Relaxed structures: InAs0.9375Sb0.0625/In0.5Ga0.5As0.4375Sb0.5625 on GaSb(001)

Each layer is strained to the substrate's lattice, and an alloy is one quasirandom cell.

A superlattice of the two layers (As34Ga12In36Sb14), relaxed in r2SCAN:
96
Lattice="8.6394 0 0 0 8.6394 0 0 0 36.7499" pbc="T T T"
In 8.629 0.015 0.814
In 0.02 4.299 0.77
In 4.306 4.395 0.772
In 4.331 8.573 0.761
As 2.164 4.339 2.313
As 6.48 4.321 2.279
As 2.175 8.617 2.301
As 6.464 8.633 2.317
In 2.187 2.155 3.804
In 6.451 2.167 3.813
In 6.488 6.468 3.833
In 2.151 6.482 3.856
As 0.001 2.161 5.287
As 4.317 2.162 5.365
As 4.325 6.475 5.362
As 8.633 6.478 5.372
In 8.635 0.035 6.843
In 8.637 4.285 6.848
In 4.318 4.32 6.894
In 4.321 8.637 6.886
As 2.137 0.024 8.384
As 6.499 0.025 8.388
As 2.137 4.295 8.39
As 6.498 4.294 8.394
In 2.064 6.481 9.864
In 6.571 6.483 9.869
In 2.152 2.158 9.955
In 6.483 2.157 9.96
As 4.316 2.151 11.483
As 8.638 2.16 11.492
As 0 6.479 11.49
Sb 4.315 6.488 11.482
In 0.005 0.003 13.022
In 8.633 4.317 13.024
In 4.307 0.091 13.116
In 4.321 4.23 13.085
As 2.129 0.022 14.61
As 6.502 0.013 14.577
As 2.149 4.297 14.569
As 6.486 4.305 14.58
In 2.14 2.179 16.139
In 6.494 2.154 16.108
In 2.176 6.46 16.085
In 6.457 6.484 16.088
As 4.332 2.145 17.639
As 8.637 6.4 17.587
As 8.621 2.238 17.656
As 4.313 6.497 17.653
Ga 4.376 4.313 18.927
Ga 4.316 0.012 19.003
Ga 8.568 4.343 18.961
In 0.013 8.615 19.067
As 6.458 4.346 20.288
Sb 2.168 4.27 20.422
As 6.35 8.61 20.407
As 2.297 0.046 20.475
In 6.452 2.194 21.82
Ga 2.212 2.067 21.887
In 6.365 6.439 21.924
In 2.278 6.559 22.06
Sb 0.088 2.108 23.437
Sb 4.251 2.233 23.521
Sb 8.597 6.53 23.597
As 4.363 6.413 23.657
Ga 4.293 4.383 25.052
In 0.054 4.27 25.189
In 4.376 8.595 25.156
In 8.555 0.06 25.332
Sb 6.341 4.227 26.686
As 6.401 0.102 26.826
Sb 2.326 4.34 26.811
Sb 2.213 8.625 26.928
Ga 6.319 2.096 28.267
In 6.355 6.545 28.283
Ga 2.314 2.193 28.373
Ga 2.31 6.448 28.417
Sb 8.604 2.231 29.685
As 4.35 2.136 29.808
Sb 0.072 6.404 29.794
As 4.265 6.504 29.915
Ga 4.379 4.289 31.157
Ga 4.298 0.035 31.253
Ga 8.535 4.293 31.306
In 0.036 0.025 31.395
As 6.412 4.332 32.598
Sb 2.187 4.223 32.689
As 6.339 8.62 32.666
As 2.31 0.081 32.784
In 6.435 2.17 34.127
Ga 2.223 2.076 34.228
In 6.341 6.463 34.204
In 2.297 6.539 34.298
Sb 0.074 2.133 35.751
Sb 8.613 6.496 35.827
Sb 4.262 2.167 35.851
As 4.347 6.479 35.926
